Relaxed structures from a DFT study of W on Ge's site in GeSi3 (P-4m2)

They can include metastable forms and reference structures, such as a clean host or a free molecule. Learned potentials proposed many of the starting structures, and made any amorphous part.

A periodic cell (Ge11Si36W, charge -1, net moment 1 μB), relaxed in DD-RSH-CAM:
48
Lattice="-3.8855 -7.7711 -5.4926 3.8855 -7.7711 5.4926 -7.7711 3.8855 5.4926" pbc="T T T"
Si -5.825 -5.818 -2.748
Si -1.925 -11.669 -1.411
Si -5.817 -7.767 -1.425
Si -1.929 -7.764 -1.436
Si -5.824 -3.882 -1.406
Si -1.917 -3.877 -1.408
Ge -3.879 -11.655 -0.009
Ge -7.757 -7.775 -0.008
Ge -3.866 -7.762 -0.021
Ge -0.006 -7.771 -0.003
Ge -7.769 -3.881 -0.007
Ge -3.869 -3.883 -0.007
Si 0.015 -13.657 1.43
Si -3.871 -9.7 1.383
Si 0.003 -9.734 1.366
Si -7.772 -5.831 1.393
Si -3.879 -5.829 1.397
Si 0.007 -5.813 1.368
Si -7.766 -1.938 1.391
Si -3.876 -1.942 1.394
Si 0.008 -1.887 1.423
Si -5.813 -9.7 2.726
Si -1.928 -9.717 2.735
Si -5.829 -5.835 2.739
Si -1.928 -5.831 2.733
Si -9.691 -1.922 2.747
Si -5.822 -1.937 2.734
Si -9.703 -5.842 2.753
Si -1.942 -1.952 2.751
Si 1.938 -7.788 4.024
Si -5.824 -11.653 4.05
Si -5.827 -7.776 4.075
Si -1.936 -7.775 4.071
Si -5.833 -3.885 4.07
Si -1.954 -3.896 4.083
Si -5.815 0.003 4.072
Ge -7.763 -7.825 5.494
Ge -3.879 -7.77 5.479
Ge 0.014 -7.777 5.471
Ge -3.893 -3.895 5.496
Ge -7.754 0.048 5.49
Si -3.883 -5.838 6.893
Si 0.009 -5.838 6.876
Si -3.885 -1.944 6.89
Si -5.837 -5.864 8.209
Si -1.926 -5.839 8.22
Si -5.837 -1.928 8.217
W -3.896 -3.882 10.934

A periodic cell (Ge11Si36W, charge -2), relaxed in DD-RSH-CAM:
48
Lattice="-3.8855 -7.7711 -5.4926 3.8855 -7.7711 5.4926 -7.7711 3.8855 5.4926" pbc="T T T"
Si -1.959 -9.733 -2.738
Si -5.83 -5.816 -2.742
Si -1.95 -5.79 -2.743
Si -1.938 -11.674 -1.417
Si -5.835 -7.766 -1.423
Si -1.945 -7.76 -1.447
Si -5.852 -3.884 -1.397
Si -1.934 -3.867 -1.406
Ge -0.006 -11.722 -0.004
Ge -3.876 -7.761 -0.025
Ge -0.032 -7.771 -0.001
Ge -7.802 -3.876 -0.003
Ge -3.887 -3.877 -0.003
Ge -0.003 -3.819 0.001
Si 0.002 -13.668 1.413
Si -3.889 -9.699 1.376
Si -0.012 -9.746 1.357
Si -7.796 -5.828 1.397
Si -3.896 -5.828 1.398
Si -0.009 -5.799 1.357
Si -7.793 -1.937 1.397
Si -3.884 -1.941 1.408
Si -0.001 -1.852 1.396
Si -5.824 -9.722 2.725
Si -1.944 -9.721 2.733
Si 1.911 -9.742 2.715
Si -5.851 -5.839 2.741
Si -1.941 -5.829 2.735
Si 1.912 -5.819 2.716
Si -5.843 -1.934 2.736
Si -1.935 -1.957 2.756
Si 1.924 -7.785 4.034
Si -5.875 -11.661 4.083
Si -5.843 -7.788 4.065
Si -1.946 -7.779 4.073
Si -5.854 -3.886 4.073
Si -1.972 -3.896 4.092
Si -5.837 0.01 4.068
W 3.834 -7.752 5.439
Ge -3.896 -7.773 5.476
Ge 0.006 -7.783 5.477
Ge -3.912 -3.902 5.5
Ge -0.003 -3.892 5.485
Ge -3.891 -0.001 5.483
Si -3.902 -5.846 6.895
Si -0.002 -5.844 6.88
Si -3.902 -1.942 6.886
Si -1.937 -5.827 8.218

A periodic cell (Ge11Si36W, charge +2), relaxed in DD-RSH-CAM:
48
Lattice="-3.8855 -7.7711 -5.4926 3.8855 -7.7711 5.4926 -7.7711 3.8855 5.4926" pbc="T T T"
Si -5.751 -5.925 -2.857
Si -5.761 -3.958 -1.507
Si -2.025 -3.975 -1.51
Si -5.829 -7.764 -1.399
Si -1.94 -7.759 -1.396
Si -1.91 -11.666 -1.333
Ge -3.889 -11.638 0.012
Ge -7.777 -7.756 0.003
Ge -3.882 -7.749 -0.004
Ge -7.655 -3.901 0.002
Ge -3.89 -3.901 -0.01
Si 0.001 -14.07 1.092
Si -3.845 -9.69 1.385
Si 0.035 -9.714 1.445
Si -7.757 -5.833 1.411
Si -3.891 -5.826 1.411
Si -0.018 -5.731 1.394
Si -3.896 -1.958 1.392
Si -7.756 -1.942 1.384
Si -0.012 -1.923 1.616
Si -9.775 -2.063 2.595
Si -5.804 -9.621 2.684
Si -1.95 -5.81 2.743
Si -5.831 -1.948 2.742
Si -1.922 -9.723 2.75
Si 2.002 -9.716 2.833
Si -9.641 -5.841 2.818
Si -5.826 -5.809 2.76
Si -2.028 -1.961 2.818
Si -1.947 -7.762 4.063
Si -5.82 -7.749 4.097
Si -5.828 -3.873 4.093
Si -1.956 -3.915 4.123
Si -5.813 -0.001 4.073
Si -5.748 -11.458 4.157
Si 1.846 -7.586 4.176
W -7.773 3.17 5.029
Ge -7.826 0.111 5.362
Ge -7.72 -7.914 5.541
Ge -3.878 -7.764 5.492
Ge -7.76 -3.858 5.504
Ge -3.898 -3.882 5.511
Ge -0.108 -7.724 5.596
Si -3.895 -5.818 6.911
Si -3.879 -1.934 6.884
Si -0.028 -5.746 6.982
Si -5.828 -1.843 8.192
Si -2.025 -5.792 8.327
